Relaxed crystal structures

Sc3Tl4 (R-3), relaxed in r2SCAN:
{"group": "R-3", "cell": {"a": 13.572, "c": 6.2}, "sites": [["Sc", "18f", 0.0502, 0.2225, 0.2132], ["Tl", "3a", 0, 0, 0], ["Tl", "3b", 0, 0, 0.5], ["Tl", "18f", 0.0543, 0.258, 0.6934]]}

Sc7Tl3 (Immm), relaxed in r2SCAN:
{"group": "Immm", "cell": {"a": 4.811, "b": 6.344, "c": 15.185}, "sites": [["Sc", "2a", 0, 0, 0], ["Sc", "4j", 0.5, 0, 0.299], ["Sc", "8l", 0, 0.2455, 0.3959], ["Tl", "2d", 0.5, 0, 0.5], ["Tl", "4i", 0, 0, 0.1952]]}

Sc7Tl3 (Cmmm), relaxed in r2SCAN:
{"group": "Cmmm", "cell": {"a": 4.561, "b": 23.404, "c": 4.355}, "sites": [["Tl", "2a", 0, 0, 0], ["Tl", "4i", 0, 0.1925, 0], ["Sc", "2c", 0.5, 0, 0.5], ["Sc", "4i", 0, 0.4054, 0], ["Sc", "4j", 0, 0.1033, 0.5], ["Sc", "4j", 0, 0.298, 0.5]]}

Tl8Pb (I4/mmm), relaxed in r2SCAN:
{"group": "I4/mmm", "cell": {"a": 11.881, "c": 3.862}, "sites": [["Tl", "8h", 0.3334, 0.3334, 0], ["Tl", "8i", 0.3339, 0, 0], ["Pb", "2a", 0, 0, 0]]}

Tl7Bi (I4/mmm), relaxed in r2SCAN:
{"group": "I4/mmm", "cell": {"a": 5.198, "c": 18.123}, "sites": [["Tl", "2a", 0, 0, 0], ["Tl", "4e", 0, 0, 0.2454], ["Tl", "8g", 0, 0.5, 0.1245], ["Bi", "2b", 0, 0, 0.5]]}
